Relaxed structures: Cs3TlF4

In Cs3TlF4, a fraction x of the Cs atoms was replaced by K. Every composition used one cell of 8 atoms with 3 of these sites, and the atoms and the lattice relaxed.

Cs3TlF4 (R3m), relaxed in r2SCAN (our DFT code):
{"group": "R3m", "cell": {"a": 8.439, "c": 10.264}, "sites": [["Cs", "9b", 0.0029, 0.5015, 0.6659], ["F", "3a", 0, 0, 0.1699], ["F", "9b", 0.2006, 0.4013, 0.4667], ["Tl", "3a", 0, 0, 0.6608]]}

Cs3TlF4 (R3m), relaxed in r2SCAN+D3(BJ)-ATM (our DFT code):
{"group": "R3m", "cell": {"a": 8.403, "c": 10.195}, "sites": [["Cs", "9b", 0.0031, 0.5015, 0.6665], ["F", "3a", 0, 0, 0.1706], ["F", "9b", 0.2006, 0.4012, 0.4666], ["Tl", "3a", 0, 0, 0.659]]}

Cs3TlF4 (R3m), relaxed in r2SCAN-L (VASP):
{"group": "R3m", "cell": {"a": 8.418, "c": 10.205}, "sites": [["Cs", "9b", 0.0035, 0.5017, 0.6659], ["F", "3a", 0, 0, 0.1706], ["F", "9b", 0.1988, 0.3976, 0.4671], ["Tl", "3a", 0, 0, 0.6591]]}

Cs3TlF4 (R3m), relaxed in LDA (CP2K):
{"group": "R3m", "cell": {"a": 8.214, "c": 9.9}, "sites": [["Cs", "9b", 0.0026, 0.5013, 0.6662], ["F", "3a", 0, 0, 0.1691], ["F", "9b", 0.1972, 0.3943, 0.4679], ["Tl", "3a", 0, 0, 0.6574]]}

Cs2KTlF4 (Cm), relaxed in PBEsol (our DFT code):
{"group": "Cm", "cell": {"a": 8.106, "b": 8.161, "c": 5.842, "beta": 90.59}, "sites": [["Cs", "4b", 0.0878, 0.2524, 0.8369], ["F", "2a", 0.3353, 0, 0.9417], ["F", "2a", 0.3399, 0.5, 0.7948], ["F", "4b", 0.1159, 0.2094, 0.3332], ["K", "2a", 0.3547, 0.5, 0.3435], ["Tl", "2a", 0.3342, 0, 0.3512]]}

Cs2KTlF4 (Cm), relaxed in r2SCAN+D3(BJ)-ATM (our DFT code):
{"group": "Cm", "cell": {"a": 8.083, "b": 8.136, "c": 5.891, "beta": 90.44}, "sites": [["Cs", "4b", 0.0876, 0.2509, 0.8362], ["F", "2a", 0.3371, 0, 0.9563], ["F", "2a", 0.3383, 0.5, 0.7838], ["F", "4b", 0.1172, 0.21, 0.3311], ["K", "2a", 0.3498, 0.5, 0.3379], ["Tl", "2a", 0.3366, 0, 0.3588]]}

Cs2KTlF4 (Cm), relaxed in r2SCAN-L (VASP):
{"group": "Cm", "cell": {"a": 8.104, "b": 8.137, "c": 5.899, "beta": 90.49}, "sites": [["Cs", "4b", 0.0884, 0.2509, 0.8367], ["F", "2a", 0.338, 0, 0.9516], ["F", "2a", 0.339, 0.5, 0.7867], ["F", "4b", 0.1157, 0.2145, 0.3317], ["K", "2a", 0.3494, 0.5, 0.3387], ["Tl", "2a", 0.3368, 0, 0.3576]]}

Cs2KTlF4 (Cm), relaxed in LDA (CP2K):
{"group": "Cm", "cell": {"a": 7.872, "b": 7.889, "c": 5.79, "beta": 90.63}, "sites": [["Cs", "4b", 0.0899, 0.2512, 0.8371], ["F", "2a", 0.3402, 0, 0.9537], ["F", "2a", 0.3414, 0.5, 0.7775], ["F", "4b", 0.1125, 0.2212, 0.3326], ["K", "2a", 0.3474, 0.5, 0.339], ["Tl", "2a", 0.3376, 0, 0.3619]]}

CsK2TlF4 (Cm), relaxed in PBEsol (our DFT code):
{"group": "Cm", "cell": {"a": 7.899, "b": 7.962, "c": 5.572, "beta": 90.21}, "sites": [["Cs", "2a", 0.1726, 0, 0.657], ["F", "2a", 0.1607, 0, 0.1573], ["F", "2a", 0.1616, 0.5, 0.1235], ["F", "4b", 0.3812, 0.2909, 0.6606], ["K", "4b", 0.4084, 0.2578, 0.1548], ["Tl", "2a", 0.1545, 0.5, 0.6599]]}

CsK2TlF4 (Cm), relaxed in r2SCAN+D3(BJ)-ATM (our DFT code):
{"group": "Cm", "cell": {"a": 7.924, "b": 7.939, "c": 5.573, "beta": 90.53}, "sites": [["Cs", "2a", 0.1735, 0, 0.6591], ["F", "2a", 0.1632, 0, 0.1593], ["F", "2a", 0.1641, 0.5, 0.1204], ["F", "4b", 0.3784, 0.2953, 0.6614], ["K", "4b", 0.4101, 0.2578, 0.1556], ["Tl", "2a", 0.1508, 0.5, 0.6558]]}

CsK2TlF4 (Cm), relaxed in r2SCAN-L (VASP):
{"group": "Cm", "cell": {"a": 7.941, "b": 7.965, "c": 5.586, "beta": 90.33}, "sites": [["Cs", "2a", 0.3274, 0.5, 0.342], ["F", "2a", 0.338, 0, 0.8687], ["F", "2a", 0.3385, 0.5, 0.8418], ["F", "4b", 0.119, 0.2083, 0.3418], ["K", "4b", 0.0909, 0.2426, 0.8451], ["Tl", "2a", 0.3478, 0, 0.3451]]}

CsK2TlF4 (Cm), relaxed in LDA (CP2K):
{"group": "Cm", "cell": {"a": 7.735, "b": 7.784, "c": 5.444, "beta": 90.18}, "sites": [["Cs", "2a", 0.1754, 0, 0.6559], ["F", "2a", 0.1579, 0, 0.1561], ["F", "2a", 0.1585, 0.5, 0.1411], ["F", "4b", 0.385, 0.2899, 0.6566], ["K", "4b", 0.4078, 0.2579, 0.1544], ["Tl", "2a", 0.1511, 0.5, 0.6537]]}

K3TlF4 (Pm-3m), relaxed in PBEsol (our DFT code):
{"group": "Pm-3m", "cell": {"a": 5.378}, "sites": [["F", "1a", 0, 0, 0], ["F", "3c", 0, 0.5, 0.5], ["K", "3d", 0, 0, 0.5], ["Tl", "1b", 0.5, 0.5, 0.5]]}

K3TlF4 (Pm-3m), relaxed in r2SCAN+D3(BJ)-ATM (our DFT code):
{"group": "Pm-3m", "cell": {"a": 5.371}, "sites": [["F", "1a", 0, 0, 0], ["F", "3c", 0, 0.5, 0.5], ["K", "3d", 0, 0, 0.5], ["Tl", "1b", 0.5, 0.5, 0.5]]}

K3TlF4 (Pm-3m), relaxed in r2SCAN-L (VASP):
{"group": "Pm-3m", "cell": {"a": 5.392}, "sites": [["F", "1a", 0, 0, 0], ["F", "3c", 0, 0.5, 0.5], ["K", "3d", 0, 0, 0.5], ["Tl", "1b", 0.5, 0.5, 0.5]]}

K3TlF4 (Pm-3m), relaxed in LDA (CP2K):
{"group": "Pm-3m", "cell": {"a": 5.257}, "sites": [["F", "1a", 0, 0, 0], ["F", "3c", 0, 0.5, 0.5], ["K", "3d", 0, 0, 0.5], ["Tl", "1b", 0.5, 0.5, 0.5]]}
